Relaxed structures from a DFT study of LiTaO3 (R3c); LiNbO3-type structure, in compression along [10-10]

They can include metastable forms, forms that only their symmetry keeps from distorting, and reference structures, such as a clean host or a free molecule. Many lattices were held, and may come from another functional.

The crystal (LiTaO3), relaxed in r2SCAN with its compressive strain held at 0.8% and its other strains free:
{"group": "Cc", "cell": {"a": 8.824, "b": 5.142, "c": 5.465, "beta": 122.51}, "sites": [["Li", "4a", 0.4699, 0.2502, 0.1609], ["O", "4a", 0.0128, 0.1237, 0.3049], ["O", "4a", 0.2075, 0.4293, 0.8046], ["O", "4a", 0.3339, 0.0548, 0.304], ["Ta", "4a", 0.2549, 0.2507, 0.5126]]}

The crystal (LiTaO3), relaxed in r2SCAN with its compressive strain held at 2% and its other strains free:
{"group": "Cc", "cell": {"a": 8.717, "b": 5.15, "c": 5.456, "beta": 122.04}, "sites": [["Li", "4a", 0.469, 0.2513, 0.1586], ["O", "4a", 0.0128, 0.1221, 0.3064], ["O", "4a", 0.2066, 0.4287, 0.8058], ["O", "4a", 0.3348, 0.0552, 0.3033], ["Ta", "4a", 0.256, 0.2516, 0.5129]]}

The crystal (LiTaO3), relaxed in r2SCAN with its compressive strain held at 4% and its other strains free:
{"group": "Cc", "cell": {"a": 8.54, "b": 5.165, "c": 5.441, "beta": 121.26}, "sites": [["Li", "4a", 0.4672, 0.2529, 0.1547], ["O", "4a", 0.0129, 0.1193, 0.3091], ["O", "4a", 0.2049, 0.4281, 0.8073], ["O", "4a", 0.3362, 0.0556, 0.3025], ["Ta", "4a", 0.2578, 0.2532, 0.5134]]}

The crystal (LiTaO3), relaxed in r2SCAN with its compressive strain held at 6% and its other strains free:
{"group": "Cc", "cell": {"a": 8.362, "b": 5.179, "c": 5.431, "beta": 120.49}, "sites": [["Li", "4a", 0.4649, 0.2541, 0.1503], ["O", "4a", 0.0132, 0.1162, 0.3121], ["O", "4a", 0.2032, 0.428, 0.8086], ["O", "4a", 0.338, 0.0552, 0.3024], ["Ta", "4a", 0.2597, 0.2547, 0.5137]]}

The crystal (LiTaO3), relaxed in r2SCAN with its compressive strain held at 8% and its other strains free:
{"group": "Cc", "cell": {"a": 8.184, "b": 5.193, "c": 5.43, "beta": 119.74}, "sites": [["Li", "4a", 0.4617, 0.255, 0.1445], ["O", "4a", 0.0137, 0.1127, 0.3152], ["O", "4a", 0.2017, 0.4283, 0.81], ["O", "4a", 0.3403, 0.0542, 0.3036], ["Ta", "4a", 0.2616, 0.256, 0.5137]]}

The crystal (LiTaO3), relaxed in r2SCAN with its compressive strain held at 10% and its other strains free:
{"group": "Cc", "cell": {"a": 8.006, "b": 5.208, "c": 5.426, "beta": 119.03}, "sites": [["Li", "4a", 0.4579, 0.2549, 0.1387], ["O", "4a", 0.0147, 0.1089, 0.3181], ["O", "4a", 0.1999, 0.4287, 0.811], ["O", "4a", 0.3427, 0.0525, 0.305], ["Ta", "4a", 0.2638, 0.2576, 0.5142]]}

The crystal (LiTaO3), relaxed in r2SCAN with its compressive strain held at 12% and its other strains free:
{"group": "Cc", "cell": {"a": 7.828, "b": 5.218, "c": 5.425, "beta": 118.3}, "sites": [["Li", "4a", 0.454, 0.2543, 0.1331], ["O", "4a", 0.0155, 0.1052, 0.3206], ["O", "4a", 0.1981, 0.4291, 0.8118], ["O", "4a", 0.3451, 0.0505, 0.3065], ["Ta", "4a", 0.2663, 0.259, 0.5151]]}

The crystal (LiTaO3), relaxed in r2SCAN with its compressive strain held at 14% and its other strains free:
{"group": "Cc", "cell": {"a": 7.65, "b": 5.228, "c": 5.429, "beta": 117.62}, "sites": [["Li", "4a", 0.4497, 0.2537, 0.1261], ["O", "4a", 0.0168, 0.1014, 0.3255], ["O", "4a", 0.1958, 0.4306, 0.8118], ["O", "4a", 0.3467, 0.0484, 0.3071], ["Ta", "4a", 0.2699, 0.2604, 0.5165]]}

The crystal (LiTaO3), relaxed in r2SCAN with its compressive strain held at 16% and its other strains free:
{"group": "Cc", "cell": {"a": 7.472, "b": 5.24, "c": 5.437, "beta": 116.94}, "sites": [["Li", "4a", 0.4457, 0.2522, 0.12], ["O", "4a", 0.0181, 0.0981, 0.3312], ["O", "4a", 0.1931, 0.4335, 0.8108], ["O", "4a", 0.3479, 0.0461, 0.3069], ["Ta", "4a", 0.2742, 0.2616, 0.5182]]}

The crystal (LiTaO3), relaxed in r2SCAN with its compressive strain held at 18% and its other strains free:
{"group": "Cc", "cell": {"a": 7.294, "b": 5.256, "c": 5.451, "beta": 116.31}, "sites": [["Li", "4a", 0.4417, 0.2501, 0.1136], ["O", "4a", 0.0197, 0.095, 0.339], ["O", "4a", 0.1904, 0.4373, 0.809], ["O", "4a", 0.3481, 0.0435, 0.3061], ["Ta", "4a", 0.2792, 0.2632, 0.5193]]}

The crystal (LiTaO3), relaxed in r2SCAN with its compressive strain held at 20% and its other strains free:
{"group": "Cc", "cell": {"a": 7.116, "b": 5.265, "c": 5.469, "beta": 115.75}, "sites": [["Li", "4a", 0.4357, 0.2453, 0.1064], ["O", "4a", 0.0225, 0.0921, 0.3514], ["O", "4a", 0.1858, 0.4463, 0.8], ["O", "4a", 0.3479, 0.0393, 0.3063], ["Ta", "4a", 0.2871, 0.2645, 0.5229]]}

The crystal (LiTaO3), relaxed in r2SCAN with its compressive strain held at 21.5% and its other strains free:
{"group": "Cc", "cell": {"a": 6.983, "b": 5.259, "c": 5.491, "beta": 115.3}, "sites": [["Li", "4a", 0.4295, 0.2383, 0.0993], ["O", "4a", 0.0258, 0.0891, 0.3669], ["O", "4a", 0.1805, 0.4602, 0.7852], ["O", "4a", 0.3474, 0.0343, 0.3074], ["Ta", "4a", 0.2958, 0.2652, 0.5281]]}

The crystal (LiTaO3), relaxed in r2SCAN with its compressive strain held at 21% and its other strains free:
{"group": "Cc", "cell": {"a": 7.027, "b": 5.266, "c": 5.483, "beta": 115.42}, "sites": [["Li", "4a", 0.4322, 0.2382, 0.1011], ["O", "4a", 0.0246, 0.0912, 0.362], ["O", "4a", 0.1821, 0.4546, 0.7907], ["O", "4a", 0.3473, 0.0363, 0.3071], ["Ta", "4a", 0.2927, 0.266, 0.5261]]}

The crystal (LiTaO3), relaxed in PBEsol with its compressive strain held at 0.8% and its other strains free:
{"group": "Cc", "cell": {"a": 8.836, "b": 5.147, "c": 5.461, "beta": 122.58}, "sites": [["Li", "4a", 0.4704, 0.2503, 0.162], ["O", "4a", 0.0125, 0.1249, 0.3043], ["O", "4a", 0.2079, 0.4297, 0.804], ["O", "4a", 0.3331, 0.0542, 0.3031], ["Ta", "4a", 0.2552, 0.2507, 0.5135]]}

The crystal (LiTaO3), relaxed in PBEsol with its compressive strain held at 2% and its other strains free:
{"group": "Cc", "cell": {"a": 8.729, "b": 5.155, "c": 5.451, "beta": 122.11}, "sites": [["Li", "4a", 0.4694, 0.251, 0.1601], ["O", "4a", 0.0125, 0.123, 0.3057], ["O", "4a", 0.2068, 0.4291, 0.8049], ["O", "4a", 0.334, 0.0545, 0.3026], ["Ta", "4a", 0.2563, 0.2517, 0.5137]]}

The crystal (LiTaO3), relaxed in PBEsol with its compressive strain held at 4% and its other strains free:
{"group": "Cc", "cell": {"a": 8.551, "b": 5.169, "c": 5.437, "beta": 121.33}, "sites": [["Li", "4a", 0.4676, 0.2526, 0.1561], ["O", "4a", 0.0127, 0.12, 0.3087], ["O", "4a", 0.205, 0.4284, 0.8064], ["O", "4a", 0.3355, 0.0548, 0.3018], ["Ta", "4a", 0.2582, 0.2533, 0.5141]]}

The crystal (LiTaO3), relaxed in PBEsol with its compressive strain held at 6% and its other strains free:
{"group": "Cc", "cell": {"a": 8.373, "b": 5.181, "c": 5.428, "beta": 120.57}, "sites": [["Li", "4a", 0.4648, 0.2533, 0.1508], ["O", "4a", 0.0132, 0.1162, 0.3116], ["O", "4a", 0.2032, 0.4282, 0.8078], ["O", "4a", 0.3377, 0.0539, 0.3025], ["Ta", "4a", 0.26, 0.2547, 0.5143]]}

The crystal (LiTaO3), relaxed in PBEsol with its compressive strain held at 8% and its other strains free:
{"group": "Cc", "cell": {"a": 8.195, "b": 5.193, "c": 5.422, "beta": 119.82}, "sites": [["Li", "4a", 0.4616, 0.2539, 0.1449], ["O", "4a", 0.0139, 0.1124, 0.3147], ["O", "4a", 0.2015, 0.4281, 0.8091], ["O", "4a", 0.34, 0.0529, 0.3035], ["Ta", "4a", 0.262, 0.2562, 0.5147]]}

The crystal (LiTaO3), relaxed in PBEsol with its compressive strain held at 10% and its other strains free:
{"group": "Cc", "cell": {"a": 8.016, "b": 5.206, "c": 5.418, "beta": 119.07}, "sites": [["Li", "4a", 0.4582, 0.2547, 0.1387], ["O", "4a", 0.0146, 0.1089, 0.3183], ["O", "4a", 0.1998, 0.428, 0.8104], ["O", "4a", 0.3421, 0.0518, 0.3043], ["Ta", "4a", 0.2643, 0.2578, 0.5153]]}

The crystal (LiTaO3), relaxed in PBEsol with its compressive strain held at 12% and its other strains free:
{"group": "Cc", "cell": {"a": 7.838, "b": 5.217, "c": 5.418, "beta": 118.37}, "sites": [["Li", "4a", 0.454, 0.254, 0.1321], ["O", "4a", 0.0157, 0.1047, 0.3217], ["O", "4a", 0.1978, 0.4285, 0.8112], ["O", "4a", 0.3445, 0.0497, 0.3059], ["Ta", "4a", 0.267, 0.2593, 0.5161]]}

The crystal (LiTaO3), relaxed in PBEsol with its compressive strain held at 14% and its other strains free:
{"group": "Cc", "cell": {"a": 7.66, "b": 5.229, "c": 5.42, "beta": 117.67}, "sites": [["Li", "4a", 0.45, 0.254, 0.1259], ["O", "4a", 0.0169, 0.1012, 0.3264], ["O", "4a", 0.1956, 0.4298, 0.8115], ["O", "4a", 0.3461, 0.0477, 0.3062], ["Ta", "4a", 0.2704, 0.261, 0.517]]}

The crystal (LiTaO3), relaxed in PBEsol with its compressive strain held at 16% and its other strains free:
{"group": "Cc", "cell": {"a": 7.482, "b": 5.241, "c": 5.431, "beta": 117.01}, "sites": [["Li", "4a", 0.4458, 0.2535, 0.1198], ["O", "4a", 0.0184, 0.0976, 0.3325], ["O", "4a", 0.1929, 0.4329, 0.8102], ["O", "4a", 0.3472, 0.0451, 0.3063], ["Ta", "4a", 0.2747, 0.2623, 0.5182]]}

The crystal (LiTaO3), relaxed in PBEsol with its compressive strain held at 18% and its other strains free:
{"group": "Cc", "cell": {"a": 7.304, "b": 5.25, "c": 5.447, "beta": 116.42}, "sites": [["Li", "4a", 0.4413, 0.2509, 0.1142], ["O", "4a", 0.0201, 0.0936, 0.3397], ["O", "4a", 0.1896, 0.4378, 0.8067], ["O", "4a", 0.348, 0.0419, 0.3064], ["Ta", "4a", 0.2799, 0.2631, 0.52]]}

The crystal (LiTaO3), relaxed in PBEsol with its compressive strain held at 21% and its other strains free:
{"group": "Cc", "cell": {"a": 7.037, "b": 5.253, "c": 5.479, "beta": 115.57}, "sites": [["Li", "4a", 0.4326, 0.2406, 0.103], ["O", "4a", 0.0248, 0.0882, 0.3642], ["O", "4a", 0.1807, 0.4573, 0.7863], ["O", "4a", 0.3464, 0.0342, 0.3058], ["Ta", "4a", 0.2945, 0.2652, 0.5276]]}

The crystal (LiTaO3), relaxed in PBEsol with its compressive strain held at 20% and its other strains free:
{"group": "Cc", "cell": {"a": 7.126, "b": 5.259, "c": 5.466, "beta": 115.84}, "sites": [["Li", "4a", 0.4357, 0.2444, 0.1063], ["O", "4a", 0.0229, 0.0907, 0.3536], ["O", "4a", 0.1845, 0.4478, 0.7971], ["O", "4a", 0.3474, 0.0373, 0.306], ["Ta", "4a", 0.2884, 0.2647, 0.524]]}

The crystal (LiTaO3), relaxed in RPBE with its compressive strain held at 0.8% and its other strains free:
{"group": "Cc", "cell": {"a": 9.016, "b": 5.253, "c": 5.57, "beta": 122.65}, "sites": [["Li", "4a", 0.4702, 0.2501, 0.1615], ["O", "4a", 0.014, 0.1313, 0.3059], ["O", "4a", 0.2109, 0.4343, 0.8056], ["O", "4a", 0.3299, 0.0534, 0.3044], ["Ta", "4a", 0.254, 0.2508, 0.5096]]}

The crystal (LiTaO3), relaxed in RPBE with its compressive strain held at 2% and its other strains free:
{"group": "Cc", "cell": {"a": 8.907, "b": 5.264, "c": 5.562, "beta": 122.24}, "sites": [["Li", "4a", 0.4697, 0.2508, 0.1606], ["O", "4a", 0.0136, 0.13, 0.307], ["O", "4a", 0.2097, 0.4337, 0.8063], ["O", "4a", 0.3306, 0.0544, 0.3033], ["Ta", "4a", 0.2554, 0.252, 0.5098]]}

The crystal (LiTaO3), relaxed in RPBE with its compressive strain held at 4% and its other strains free:
{"group": "Cc", "cell": {"a": 8.725, "b": 5.278, "c": 5.549, "beta": 121.52}, "sites": [["Li", "4a", 0.4684, 0.2519, 0.158], ["O", "4a", 0.0133, 0.127, 0.3095], ["O", "4a", 0.2077, 0.433, 0.8074], ["O", "4a", 0.3323, 0.0558, 0.3022], ["Ta", "4a", 0.2573, 0.2538, 0.51]]}

The crystal (LiTaO3), relaxed in RPBE with its compressive strain held at 6% and its other strains free:
{"group": "Cc", "cell": {"a": 8.543, "b": 5.292, "c": 5.539, "beta": 120.77}, "sites": [["Li", "4a", 0.4667, 0.2533, 0.1544], ["O", "4a", 0.0134, 0.1239, 0.3123], ["O", "4a", 0.2058, 0.4325, 0.8087], ["O", "4a", 0.3342, 0.0566, 0.3017], ["Ta", "4a", 0.259, 0.2554, 0.5099]]}

The crystal (LiTaO3), relaxed in RPBE with its compressive strain held at 8% and its other strains free:
{"group": "Cc", "cell": {"a": 8.361, "b": 5.308, "c": 5.533, "beta": 120.02}, "sites": [["Li", "4a", 0.4645, 0.2548, 0.15], ["O", "4a", 0.0136, 0.1207, 0.3153], ["O", "4a", 0.2041, 0.4325, 0.8101], ["O", "4a", 0.3361, 0.0567, 0.3016], ["Ta", "4a", 0.2607, 0.2567, 0.51]]}

The crystal (LiTaO3), relaxed in RPBE with its compressive strain held at 10% and its other strains free:
{"group": "Cc", "cell": {"a": 8.18, "b": 5.32, "c": 5.531, "beta": 119.28}, "sites": [["Li", "4a", 0.4612, 0.2559, 0.1443], ["O", "4a", 0.0142, 0.1174, 0.3185], ["O", "4a", 0.2024, 0.4326, 0.8117], ["O", "4a", 0.3385, 0.0563, 0.3022], ["Ta", "4a", 0.2628, 0.258, 0.5103]]}

The crystal (LiTaO3), relaxed in RPBE with its compressive strain held at 12% and its other strains free:
{"group": "Cc", "cell": {"a": 7.998, "b": 5.34, "c": 5.533, "beta": 118.61}, "sites": [["Li", "4a", 0.4574, 0.2563, 0.1384], ["O", "4a", 0.0148, 0.1142, 0.3218], ["O", "4a", 0.2008, 0.4337, 0.8128], ["O", "4a", 0.3405, 0.0552, 0.3028], ["Ta", "4a", 0.2655, 0.2594, 0.5112]]}

The crystal (LiTaO3), relaxed in RPBE with its compressive strain held at 14% and its other strains free:
{"group": "Cc", "cell": {"a": 7.816, "b": 5.354, "c": 5.541, "beta": 117.94}, "sites": [["Li", "4a", 0.4527, 0.2555, 0.1312], ["O", "4a", 0.0158, 0.1105, 0.3258], ["O", "4a", 0.1989, 0.4354, 0.8132], ["O", "4a", 0.3431, 0.0533, 0.3047], ["Ta", "4a", 0.2686, 0.2605, 0.512]]}

The crystal (LiTaO3), relaxed in RPBE with its compressive strain held at 16% and its other strains free:
{"group": "Cc", "cell": {"a": 7.634, "b": 5.373, "c": 5.553, "beta": 117.34}, "sites": [["Li", "4a", 0.4479, 0.2528, 0.1241], ["O", "4a", 0.017, 0.1071, 0.3299], ["O", "4a", 0.1967, 0.438, 0.813], ["O", "4a", 0.3452, 0.0507, 0.3064], ["Ta", "4a", 0.2722, 0.2618, 0.5135]]}

The crystal (LiTaO3), relaxed in RPBE with its compressive strain held at 18% and its other strains free:
{"group": "Cc", "cell": {"a": 7.453, "b": 5.39, "c": 5.571, "beta": 116.74}, "sites": [["Li", "4a", 0.4428, 0.2495, 0.1161], ["O", "4a", 0.0186, 0.1044, 0.3365], ["O", "4a", 0.194, 0.4413, 0.8119], ["O", "4a", 0.3468, 0.0483, 0.3077], ["Ta", "4a", 0.2768, 0.2633, 0.5147]]}

The crystal (LiTaO3), relaxed in RPBE with its compressive strain held at 20% and its other strains free:
{"group": "Cc", "cell": {"a": 7.271, "b": 5.41, "c": 5.585, "beta": 116.13}, "sites": [["Li", "4a", 0.437, 0.245, 0.1074], ["O", "4a", 0.0207, 0.1028, 0.346], ["O", "4a", 0.1912, 0.4465, 0.809], ["O", "4a", 0.3477, 0.046, 0.3077], ["Ta", "4a", 0.2824, 0.2643, 0.5169]]}

The crystal (LiTaO3), relaxed in RPBE with its compressive strain held at 22% and its other strains free:
{"group": "Cc", "cell": {"a": 7.089, "b": 5.445, "c": 5.603, "beta": 115.56}, "sites": [["Li", "4a", 0.4281, 0.2362, 0.0968], ["O", "4a", 0.0246, 0.1025, 0.3619], ["O", "4a", 0.1876, 0.4585, 0.7984], ["O", "4a", 0.3479, 0.0422, 0.3086], ["Ta", "4a", 0.2909, 0.2653, 0.5213]]}

The crystal (LiTaO3), relaxed in RPBE with its compressive strain held at 24% and its other strains free:
{"group": "Cc", "cell": {"a": 6.907, "b": 5.425, "c": 5.598, "beta": 109.78}, "sites": [["Li", "4a", 0.117, 0.2301, 0.9094], ["O", "4a", 0.151, 0.0029, 0.6864], ["O", "4a", 0.3015, 0.4522, 0.8137], ["O", "4a", 0.4633, 0.1049, 0.5697], ["Ta", "4a", 0.1883, 0.26, 0.4338]]}

The crystal (LiTaO3), relaxed in RPBE with its compressive strain held at 23% and its other strains free:
{"group": "Cc", "cell": {"a": 6.998, "b": 5.517, "c": 5.629, "beta": 115.01}, "sites": [["Li", "4a", 0.4182, 0.2209, 0.0881], ["O", "4a", 0.0287, 0.1096, 0.3849], ["O", "4a", 0.185, 0.4832, 0.7756], ["O", "4a", 0.3479, 0.0379, 0.3117], ["Ta", "4a", 0.2992, 0.2655, 0.5266]]}

The crystal (LiTaO3), relaxed in RPBE with its compressive strain held at 21% and its other strains free:
{"group": "Cc", "cell": {"a": 7.18, "b": 5.419, "c": 5.594, "beta": 115.81}, "sites": [["Li", "4a", 0.4331, 0.2415, 0.1019], ["O", "4a", 0.0223, 0.1023, 0.3523], ["O", "4a", 0.1897, 0.4499, 0.8065], ["O", "4a", 0.3482, 0.0448, 0.3078], ["Ta", "4a", 0.2858, 0.2647, 0.5184]]}

The crystal (LiTaO3), relaxed in RPBE with its compressive strain held at 20.5% and its other strains free:
{"group": "Cc", "cell": {"a": 7.225, "b": 5.417, "c": 5.588, "beta": 115.97}, "sites": [["Li", "4a", 0.4348, 0.2429, 0.1045], ["O", "4a", 0.0217, 0.1026, 0.3494], ["O", "4a", 0.1904, 0.4485, 0.8075], ["O", "4a", 0.3479, 0.0452, 0.3077], ["Ta", "4a", 0.2842, 0.2646, 0.5179]]}

The crystal (LiTaO3), relaxed in RPBE with its compressive strain held at 21.5% and its other strains free:
{"group": "Cc", "cell": {"a": 7.135, "b": 5.429, "c": 5.6, "beta": 115.7}, "sites": [["Li", "4a", 0.431, 0.2395, 0.0995], ["O", "4a", 0.0232, 0.1022, 0.3558], ["O", "4a", 0.1888, 0.4528, 0.8041], ["O", "4a", 0.3482, 0.0438, 0.3081], ["Ta", "4a", 0.2879, 0.2651, 0.5195]]}

The crystal (LiTaO3), relaxed in RPBE with its compressive strain held at 20.75% and its other strains free:
{"group": "Cc", "cell": {"a": 7.203, "b": 5.475, "c": 5.591, "beta": 115.67}, "sites": [["Li", "4a", 0.4262, 0.2276, 0.0903], ["O", "4a", 0.0243, 0.1107, 0.357], ["O", "4a", 0.1921, 0.449, 0.8071], ["O", "4a", 0.3493, 0.0468, 0.3127], ["Ta", "4a", 0.287, 0.2695, 0.5199]]}
